Relaxed structures from a DFT study of Si2H6 adsorbed on θ-TaN(0001), with a full layer of NH in the places of the next N

They can include metastable forms and reference structures, such as a clean host or a free molecule. Learned potentials proposed many of the starting structures, and made any amorphous part.

A slab (H18N48Si2Ta48), relaxed in r2SCAN+rVV10 with the first 36 atoms held:
116
Lattice="10.1499 0 0 -5.0749 8.79 0 0 0 32" pbc="T T F"
Ta 0 0 5
Ta 5.075 0 5
Ta 2.537 1.465 5
Ta 7.612 1.465 5
Ta 0 2.93 5
Ta 5.075 2.93 5
Ta -2.537 4.395 5
Ta 2.537 4.395 5
Ta 0 5.86 5
Ta 5.075 5.86 5
Ta -2.537 7.325 5
Ta 2.537 7.325 5
N 3.383 0 6.44
N 8.458 0 6.44
N 0.846 1.465 6.44
N 5.921 1.465 6.44
N -1.692 2.93 6.44
N 3.383 2.93 6.44
N 0.846 4.395 6.44
N 5.921 4.395 6.44
N -1.692 5.86 6.44
N 3.383 5.86 6.44
N -4.229 7.325 6.44
N 0.846 7.325 6.44
Ta 0 0 7.88
Ta 5.075 0 7.88
Ta 2.537 1.465 7.88
Ta 7.612 1.465 7.88
Ta 0 2.93 7.88
Ta 5.075 2.93 7.88
Ta -2.537 4.395 7.88
Ta 2.537 4.395 7.88
Ta 0 5.86 7.88
Ta 5.075 5.86 7.88
Ta -2.537 7.325 7.88
Ta 2.537 7.325 7.88
N 3.383 0 9.313
N 8.458 -0.001 9.313
N 0.845 1.464 9.313
N 5.92 1.465 9.313
N -1.692 2.93 9.313
N 3.383 2.929 9.313
N 0.845 4.395 9.313
N 5.921 4.395 9.313
N -1.692 5.86 9.313
N 3.383 5.859 9.313
N -4.229 7.324 9.313
N 0.845 7.324 9.313
Ta 2.536 1.464 10.77
Ta 7.611 1.463 10.77
Ta -0.001 2.929 10.77
Ta 5.074 2.929 10.77
Ta 2.537 4.394 10.77
Ta 7.612 4.394 10.771
Ta -0.001 5.858 10.771
Ta 5.074 5.859 10.77
Ta -2.538 7.324 10.77
Ta 2.537 7.323 10.77
Ta -0.001 8.788 10.77
Ta 5.074 8.789 10.77
N 3.382 0 12.175
N 0.845 1.464 12.175
N 5.92 1.464 12.174
N 3.382 2.929 12.175
N 8.457 2.929 12.175
N 0.845 4.395 12.176
N 5.921 4.394 12.176
N -1.692 5.859 12.176
N 3.384 5.859 12.175
N 0.845 7.324 12.175
N 5.92 7.324 12.175
N 3.383 8.789 12.175
Ta 2.535 1.464 13.639
Ta 7.61 1.462 13.636
Ta -0.002 2.928 13.637
Ta 5.074 2.928 13.638
Ta 2.537 4.394 13.638
Ta 7.612 4.393 13.64
Ta -0.001 5.858 13.642
Ta 5.075 5.858 13.638
Ta -2.539 7.324 13.636
Ta 2.537 7.322 13.637
Ta -0.003 8.788 13.636
Ta 5.073 8.788 13.638
N 3.383 0.002 14.871
N 8.458 0.001 14.871
N 0.846 1.466 14.872
N 5.921 1.465 14.871
N 3.384 2.931 14.872
N 8.458 2.926 14.869
N 0.848 4.393 14.872
N 5.919 4.396 14.872
N -1.693 5.864 14.873
N 3.384 5.861 14.871
N -4.229 7.326 14.872
N 0.848 7.331 14.868
H 3.389 0.007 15.883
H 8.461 0.008 15.883
H 0.848 1.471 15.884
H 5.924 1.47 15.883
H 3.389 2.937 15.884
H 8.456 2.909 15.88
H 0.868 4.387 15.883
H 5.911 4.399 15.884
H -1.721 5.885 15.883
H 3.389 5.869 15.883
H -4.226 7.332 15.884
H 0.863 7.355 15.879
H 7.564 4.443 17.45
H 1.079 5.879 17.579
H -0.757 7.382 18.021
H -0.828 3.055 18.342
Si -1.563 4.335 18.521
Si -0.073 6.143 18.479
H -2.259 4.3 19.834
H 0.452 6.375 19.85

A slab (H18N48Si2Ta48), relaxed in r2SCAN+rVV10 with the first 36 atoms held:
116
Lattice="10.1499 0 0 -5.0749 8.79 0 0 0 32" pbc="T T F"
Ta 0 0 5
Ta 5.075 0 5
Ta 2.537 1.465 5
Ta 7.612 1.465 5
Ta 0 2.93 5
Ta 5.075 2.93 5
Ta -2.537 4.395 5
Ta 2.537 4.395 5
Ta 0 5.86 5
Ta 5.075 5.86 5
Ta -2.537 7.325 5
Ta 2.537 7.325 5
N 3.383 0 6.44
N 8.458 0 6.44
N 0.846 1.465 6.44
N 5.921 1.465 6.44
N -1.692 2.93 6.44
N 3.383 2.93 6.44
N 0.846 4.395 6.44
N 5.921 4.395 6.44
N -1.692 5.86 6.44
N 3.383 5.86 6.44
N -4.229 7.325 6.44
N 0.846 7.325 6.44
Ta 0 0 7.88
Ta 5.075 0 7.88
Ta 2.537 1.465 7.88
Ta 7.612 1.465 7.88
Ta 0 2.93 7.88
Ta 5.075 2.93 7.88
Ta -2.537 4.395 7.88
Ta 2.537 4.395 7.88
Ta 0 5.86 7.88
Ta 5.075 5.86 7.88
Ta -2.537 7.325 7.88
Ta 2.537 7.325 7.88
N 3.383 -0.001 9.313
N 8.458 0 9.313
N 0.845 1.464 9.313
N 5.92 1.465 9.313
N -1.692 2.929 9.313
N 3.383 2.929 9.313
N 0.846 4.395 9.313
N 5.92 4.394 9.313
N -1.692 5.86 9.313
N 3.383 5.86 9.313
N -4.229 7.324 9.313
N 0.845 7.324 9.313
Ta 2.537 1.463 10.77
Ta 7.611 1.464 10.771
Ta -0.001 2.929 10.769
Ta 5.074 2.929 10.771
Ta 2.537 4.394 10.77
Ta 7.611 4.393 10.77
Ta -0.001 5.859 10.77
Ta 5.074 5.859 10.77
Ta -2.538 7.323 10.77
Ta 2.536 7.324 10.77
Ta -0.001 8.789 10.77
Ta 5.074 8.789 10.77
N 8.457 0 12.176
N 0.845 1.464 12.174
N 5.92 1.465 12.177
N -1.692 2.929 12.175
N 3.383 2.929 12.176
N 0.846 4.394 12.175
N 5.92 4.394 12.176
N -1.692 5.859 12.175
N 3.382 5.86 12.175
N 0.845 7.324 12.175
N 5.92 7.324 12.175
N -1.693 8.788 12.175
Ta 2.537 1.461 13.636
Ta 7.61 1.465 13.64
Ta 0.001 2.928 13.635
Ta 5.074 2.929 13.643
Ta 2.538 4.394 13.637
Ta 7.612 4.392 13.637
Ta -0.001 5.858 13.638
Ta 5.072 5.859 13.637
Ta -2.539 7.322 13.639
Ta 2.535 7.326 13.638
Ta -0.002 8.788 13.637
Ta 5.073 8.788 13.639
N 3.383 0 14.871
N 8.459 0.001 14.873
N 0.846 1.466 14.87
N 5.918 1.463 14.873
N -1.686 2.933 14.867
N 3.378 2.928 14.869
N 0.847 4.396 14.871
N 5.924 4.399 14.871
N -1.691 5.861 14.872
N 3.383 5.863 14.871
N -4.229 7.326 14.873
N 0.846 7.326 14.872
H 3.386 0.009 15.883
H 8.464 0.006 15.886
H 5.92 1.441 15.885
H 0.85 1.473 15.882
H -1.656 2.944 15.877
H 3.355 2.929 15.88
H 0.849 4.4 15.883
H 5.931 4.437 15.882
H -1.687 5.864 15.884
H 3.381 5.874 15.883
H -4.226 7.332 15.885
H 0.848 7.331 15.884
H 4.355 4.165 17.488
H 7.427 1.688 17.554
H 7.818 4.036 17.95
H 4.038 1.954 18.401
Si 7.103 2.83 18.448
Si 4.796 3.225 18.55
H 7.607 2.514 19.81
H 4.46 3.822 19.869

A slab (H18N48Si2Ta48), relaxed in r2SCAN+rVV10 with the first 36 atoms held:
116
Lattice="10.1499 0 0 -5.0749 8.79 0 0 0 32" pbc="T T F"
Ta 0 0 5
Ta 5.075 0 5
Ta 2.537 1.465 5
Ta 7.612 1.465 5
Ta 0 2.93 5
Ta 5.075 2.93 5
Ta -2.537 4.395 5
Ta 2.537 4.395 5
Ta 0 5.86 5
Ta 5.075 5.86 5
Ta -2.537 7.325 5
Ta 2.537 7.325 5
N 3.383 0 6.44
N 8.458 0 6.44
N 0.846 1.465 6.44
N 5.921 1.465 6.44
N -1.692 2.93 6.44
N 3.383 2.93 6.44
N 0.846 4.395 6.44
N 5.921 4.395 6.44
N -1.692 5.86 6.44
N 3.383 5.86 6.44
N -4.229 7.325 6.44
N 0.846 7.325 6.44
Ta 0 0 7.88
Ta 5.075 0 7.88
Ta 2.537 1.465 7.88
Ta 7.612 1.465 7.88
Ta 0 2.93 7.88
Ta 5.075 2.93 7.88
Ta -2.537 4.395 7.88
Ta 2.537 4.395 7.88
Ta 0 5.86 7.88
Ta 5.075 5.86 7.88
Ta -2.537 7.325 7.88
Ta 2.537 7.325 7.88
N 3.383 0 9.313
N 8.458 -0.001 9.313
N 0.845 1.464 9.313
N 5.92 1.464 9.313
N -1.692 2.929 9.313
N 3.383 2.929 9.313
N 0.845 4.394 9.313
N 5.921 4.395 9.313
N -1.692 5.86 9.313
N 3.383 5.859 9.313
N -4.229 7.324 9.313
N 0.845 7.324 9.313
Ta 2.536 1.464 10.77
Ta 7.611 1.463 10.77
Ta -0.001 2.929 10.77
Ta 5.074 2.929 10.77
Ta 2.537 4.394 10.77
Ta 7.612 4.394 10.77
Ta -0.001 5.858 10.77
Ta 5.074 5.859 10.77
Ta -2.538 7.324 10.77
Ta 2.536 7.323 10.77
Ta -0.001 8.789 10.77
Ta 5.074 8.789 10.77
N 3.382 0 12.175
N 0.845 1.464 12.175
N 5.92 1.464 12.175
N 3.383 2.929 12.175
N 8.457 2.929 12.175
N 0.846 4.394 12.175
N 5.921 4.394 12.175
N -1.692 5.859 12.175
N 3.383 5.859 12.175
N 0.845 7.324 12.175
N 5.92 7.324 12.175
N 3.382 8.789 12.175
Ta 2.535 1.464 13.638
Ta 7.611 1.462 13.637
Ta -0.001 2.928 13.639
Ta 5.075 2.929 13.637
Ta -2.537 4.393 13.638
Ta 2.538 4.393 13.639
Ta -0.002 5.859 13.638
Ta 5.074 5.858 13.638
Ta -2.539 7.324 13.636
Ta 2.535 7.322 13.638
Ta -0.002 8.788 13.638
Ta 5.073 8.788 13.638
N 3.384 0.001 14.871
N 8.459 0.001 14.871
N 0.846 1.466 14.872
N 5.921 1.466 14.871
N 3.386 2.928 14.87
N 8.458 2.928 14.869
N 0.846 4.396 14.87
N 5.922 4.396 14.872
N -1.693 5.863 14.869
N 3.385 5.863 14.871
N -4.229 7.326 14.871
N 0.846 7.327 14.872
H 3.386 0.007 15.883
H 8.462 0.007 15.883
H 0.851 1.469 15.884
H 5.924 1.472 15.883
H 3.401 2.924 15.881
H 8.458 2.926 15.881
H 0.857 4.415 15.882
H 5.926 4.402 15.884
H -1.7 5.879 15.88
H 3.393 5.877 15.883
H -4.224 7.332 15.883
H 0.847 7.334 15.884
H 2.708 4.408 17.468
H -1.28 4.223 17.61
H -0.142 6.314 17.974
H 1.613 2.37 18.152
Si 1.783 3.813 18.467
Si -0.289 4.92 18.469
H 2.407 3.93 19.811
H -0.824 4.968 19.854

A slab (H18N48Si2Ta48), relaxed in rev-vdW-DF2 with the first 36 atoms held:
116
Lattice="10.1844 0 0 -5.0922 8.8199 0 0 0 32.1088" pbc="T T F"
Ta 0 0 5.017
Ta 5.092 0 5.017
Ta 2.546 1.47 5.017
Ta 7.638 1.47 5.017
Ta 0 2.94 5.017
Ta 5.092 2.94 5.017
Ta -2.546 4.41 5.017
Ta 2.546 4.41 5.017
Ta 0 5.88 5.017
Ta 5.092 5.88 5.017
Ta -2.546 7.35 5.017
Ta 2.546 7.35 5.017
N 3.394 0 6.462
N 8.487 0 6.462
N 0.849 1.47 6.462
N 5.941 1.47 6.462
N -1.698 2.94 6.462
N 3.395 2.94 6.462
N 0.849 4.41 6.462
N 5.941 4.41 6.462
N -1.698 5.88 6.462
N 3.394 5.88 6.462
N -4.243 7.35 6.462
N 0.849 7.35 6.462
Ta 0 0 7.907
Ta 5.092 0 7.907
Ta 2.546 1.47 7.907
Ta 7.638 1.47 7.907
Ta 0 2.94 7.907
Ta 5.092 2.94 7.907
Ta -2.546 4.41 7.907
Ta 2.546 4.41 7.907
Ta 0 5.88 7.907
Ta 5.092 5.88 7.907
Ta -2.546 7.35 7.907
Ta 2.546 7.35 7.907
N 3.395 0 9.345
N 8.486 0 9.344
N 0.849 1.47 9.344
N 5.941 1.47 9.345
N -1.698 2.94 9.345
N 3.395 2.94 9.345
N 0.849 4.41 9.345
N 5.941 4.41 9.345
N -1.697 5.88 9.345
N 3.395 5.88 9.345
N -4.244 7.35 9.344
N 0.848 7.35 9.345
Ta 10.184 -0.001 10.805
Ta 2.546 1.469 10.806
Ta 7.637 1.469 10.806
Ta -0.001 2.94 10.806
Ta 5.092 2.939 10.806
Ta -2.547 4.409 10.808
Ta 2.546 4.409 10.806
Ta -0.001 5.879 10.806
Ta 5.092 5.879 10.806
Ta -2.547 7.349 10.806
Ta 2.546 7.349 10.806
Ta -0.001 8.819 10.806
N 3.394 0 12.216
N 8.486 0 12.214
N 0.849 1.471 12.214
N 5.94 1.469 12.215
N -1.698 2.941 12.216
N 3.395 2.94 12.215
N 0.85 4.41 12.215
N 5.941 4.41 12.217
N -1.698 5.88 12.217
N 3.396 5.88 12.216
N 0.849 7.35 12.215
N -4.244 7.351 12.215
Ta 10.182 0.001 13.679
Ta 2.545 1.469 13.683
Ta 7.636 1.469 13.68
Ta 0 2.941 13.68
Ta 5.092 2.938 13.681
Ta 2.548 4.409 13.683
Ta 7.638 4.409 13.688
Ta 0.001 5.878 13.681
Ta 5.092 5.88 13.682
Ta -2.548 7.349 13.682
Ta 2.546 7.349 13.683
Ta -0.002 8.817 13.683
N 3.395 0.002 14.924
N 8.488 0.002 14.921
N 0.849 1.472 14.922
N 5.941 1.47 14.922
N -1.694 2.936 14.919
N 3.396 2.941 14.923
N 0.851 4.411 14.922
N 5.938 4.409 14.924
N -1.694 5.883 14.924
N 3.396 5.882 14.924
N -4.245 7.356 14.916
N 0.849 7.351 14.923
H 3.397 0.008 15.945
H 8.491 0.008 15.943
H 0.85 1.476 15.943
H 5.945 1.474 15.943
H -1.677 2.915 15.938
H 3.397 2.944 15.945
H 0.855 4.414 15.943
H 5.906 4.398 15.944
H -1.658 5.911 15.944
H 3.398 5.888 15.946
H -4.255 7.383 15.936
H 0.854 7.356 15.945
H -1.04 4.277 17.831
H 5.33 5.987 17.793
H -2.772 7.232 17.826
H 7.065 3.034 17.904
Si -3.554 6.157 18.51
Si -2.342 4.135 18.55
H 6.342 6.603 19.907
H -2.057 3.742 19.963

A slab (H18N48Si2Ta48), relaxed in vdW-DF2 with the first 36 atoms held:
116
Lattice="10.427 0 0 -5.2135 9.03 0 0 0 32.8736" pbc="T T F"
Ta 0 0 5.137
Ta 5.214 0 5.137
Ta 2.606 1.505 5.137
Ta 7.82 1.505 5.137
Ta 0 3.01 5.137
Ta 5.214 3.01 5.137
Ta -2.606 4.515 5.137
Ta 2.606 4.515 5.137
Ta 0 6.02 5.137
Ta 5.213 6.02 5.137
Ta -2.606 7.525 5.137
Ta 2.606 7.525 5.137
N 3.475 0 6.616
N 8.689 0 6.616
N 0.869 1.505 6.616
N 6.083 1.505 6.616
N -1.738 3.01 6.616
N 3.475 3.01 6.616
N 0.869 4.515 6.616
N 6.083 4.515 6.616
N -1.738 6.02 6.616
N 3.475 6.02 6.616
N -4.345 7.525 6.616
N 0.869 7.525 6.616
Ta 0 0 8.095
Ta 5.214 0 8.095
Ta 2.606 1.505 8.095
Ta 7.82 1.505 8.095
Ta 0 3.01 8.095
Ta 5.214 3.01 8.095
Ta -2.606 4.515 8.095
Ta 2.606 4.515 8.095
Ta 0 6.02 8.095
Ta 5.213 6.02 8.095
Ta -2.606 7.525 8.095
Ta 2.606 7.525 8.095
N 3.475 -0.001 9.566
N 8.688 -0.001 9.566
N 0.869 1.505 9.566
N 6.082 1.504 9.566
N -1.738 3.01 9.566
N 3.475 3.01 9.566
N 0.869 4.515 9.566
N 6.082 4.514 9.566
N -1.738 6.019 9.566
N 3.475 6.019 9.566
N -4.345 7.525 9.566
N 0.869 7.525 9.566
Ta 10.426 -0.001 11.064
Ta 2.606 1.504 11.065
Ta 7.819 1.504 11.064
Ta -0.001 3.01 11.064
Ta 5.213 3.009 11.065
Ta 2.607 4.514 11.065
Ta 7.819 4.514 11.066
Ta -0.001 6.019 11.065
Ta 5.213 6.019 11.065
Ta -2.607 7.524 11.065
Ta 2.606 7.524 11.065
Ta -0.001 9.029 11.065
N 8.688 0 12.506
N 0.868 1.505 12.505
N 6.081 1.503 12.506
N -1.739 3.01 12.507
N 3.475 3.009 12.507
N 0.87 4.514 12.506
N 6.082 4.514 12.508
N -1.738 6.019 12.508
N 3.476 6.019 12.507
N -4.346 7.525 12.506
N 0.869 7.524 12.507
N -1.739 9.029 12.507
Ta 10.425 0.001 14.007
Ta 2.606 1.503 14.011
Ta 7.817 1.504 14.008
Ta 0 3.01 14.008
Ta 5.213 3.007 14.009
Ta 2.608 4.514 14.012
Ta 7.819 4.514 14.016
Ta 0 6.018 14.009
Ta 5.214 6.019 14.01
Ta -2.609 7.523 14.01
Ta 2.606 7.523 14.011
Ta -0.002 9.027 14.012
N 3.475 0 15.262
N 8.69 0.002 15.26
N 0.868 1.506 15.26
N 6.082 1.505 15.26
N -1.735 3.006 15.257
N 3.476 3.011 15.261
N 0.87 4.516 15.26
N 6.079 4.513 15.262
N -1.734 6.023 15.262
N 3.477 6.021 15.262
N -4.347 7.531 15.255
N 0.869 7.525 15.261
H 3.475 0.003 16.279
H 8.692 0.006 16.277
H 0.869 1.51 16.277
H 6.087 1.509 16.277
H -1.717 2.985 16.272
H 3.477 3.012 16.279
H 0.871 4.517 16.277
H 6.042 4.499 16.277
H -1.7 6.048 16.278
H 3.48 6.025 16.279
H 0.873 7.528 16.279
H -4.356 7.555 16.27
H 5.475 6.095 18.225
H 7.182 3.116 18.324
H -1.169 4.332 18.261
H -2.876 7.312 18.282
Si 6.762 6.245 18.949
Si 7.964 4.197 18.976
H 6.468 6.68 20.337
H -2.182 3.791 20.375
